Relaxed surfaces of Mn3Fe3P4O16 (P-1)

Miller indices refer to the conventional cell with roughly a = 6.2 Å, b = 11.3 Å, c = 8.8 Å, alpha = 90.0°, beta = 99.6°, gamma = 90.0°. A slab's termination, or an adsorbate's site, needn't be the most stable one. Unless it was free, the lattice is the bulk crystal's, which may come from another functional.

A (10-1) slab (12 Fe, 12 Mn, 64 O and 16 P atoms, net moment 12 μB), relaxed in r2SCAN with the first 46 atoms held:
104
Lattice="9.8028 0 0 0.1116 11.4863 0 0 0 25.8527" pbc="T T F"
Mn 2.284 4.409 10.844
O 2.55 6.493 10.798
Fe 8.971 10.544 10.794
O 6.981 2.066 11.073
O 4.201 8.306 11.055
P 1.122 1.572 11.301
P 8.092 6.71 11.299
O 4.727 0.987 11.403
Fe 8.361 3.545 11.546
O 7.454 5.312 11.452
Mn 5.927 9.272 11.628
O 6.967 11.103 11.684
O 9.56 6.711 11.768
P 3.319 7.316 11.849
P 6.203 1.003 11.86
O 0.204 2.556 12.072
O 7.289 7.751 12.079
Mn 2.225 10.16 12.349
O 1.851 0.772 12.407
Fe 5.302 4.713 12.412
O 9.685 10.056 12.507
O 2.306 8.111 12.712
O 4.175 6.479 12.807
O 1.785 4.977 13.045
O 3.654 3.345 13.14
O 6.078 1.399 13.346
Fe 0.659 6.742 13.44
O 4.11 10.684 13.445
Mn 3.736 1.296 13.503
O 8.474 3.705 13.773
O 5.756 8.9 13.78
P 2.642 4.14 14.004
P 9.56 10.453 13.992
O 6.203 4.744 14.085
O 8.796 0.353 14.168
Mn 0.033 2.184 14.224
Fe 7.402 7.911 14.306
O 8.31 6.144 14.401
O 1.233 10.468 14.45
P 7.671 4.746 14.554
P 4.839 9.884 14.552
O 1.759 3.15 14.798
O 8.782 9.389 14.78
Mn 3.677 7.047 15.009
Fe 6.792 0.912 15.059
O 3.41 4.963 15.055
O 6.58 10.004 7.101
O 8.746 5.027 7.684
O 0.603 3.105 7.785
O 1.557 10.941 8.091
O 2.802 8.771 8.396
Mn 1.099 1.35 8.475
Fe 7.218 5.828 8.471
P 6.668 10.514 8.47
O 5.941 4.042 8.566
P 9.576 4.098 8.58
O 3.383 4.642 8.559
O 5.877 0.493 8.688
Mn 6.837 2.26 8.984
O 5.326 6.3 9.003
Fe 4.466 8.06 8.994
P 1.943 9.848 9.069
O 8.047 10.606 9.123
P 4.724 4.82 9.156
O 8.591 3.257 9.47
O 0.62 4.979 9.546
O 5.685 9.693 9.467
Mn 0.704 7.068 9.793
O 8.182 7.05 9.79
O 0.761 9.144 9.782
Fe 4.431 11.418 9.812
O 2.781 10.532 10.233
O 0.288 0.671 10.385
O 2.067 2.355 10.379
O 4.599 4.462 10.671
O 1.361 6.994 15.181
O 3.893 9.101 15.474
O 5.672 10.785 15.468
O 3.18 0.923 15.62
Fe 1.529 0.038 16.041
O 5.199 2.312 16.071
Mn 5.256 4.387 16.06
O 7.581 4.406 16.062
O 5.34 6.477 16.306
O 0.276 1.763 16.385
O 7.172 8.199 16.382
O 7.717 0.85 16.73
P 1.237 6.636 16.697
P 4.017 1.608 16.784
O 0.634 5.156 16.85
Fe 1.495 3.396 16.859
Mn 8.926 9.195 16.869
O 9.886 10.963 17.165
O 2.577 6.814 17.294
P 6.187 7.357 17.272
O 9.823 7.414 17.287
P 9.095 0.942 17.383
Fe 8.545 5.628 17.382
Mn 4.861 10.106 17.378
O 3.158 2.685 17.456
O 4.404 0.515 17.762
O 5.357 8.351 18.068
O 7.018 6.429 18.169
O 9.183 1.451 18.751
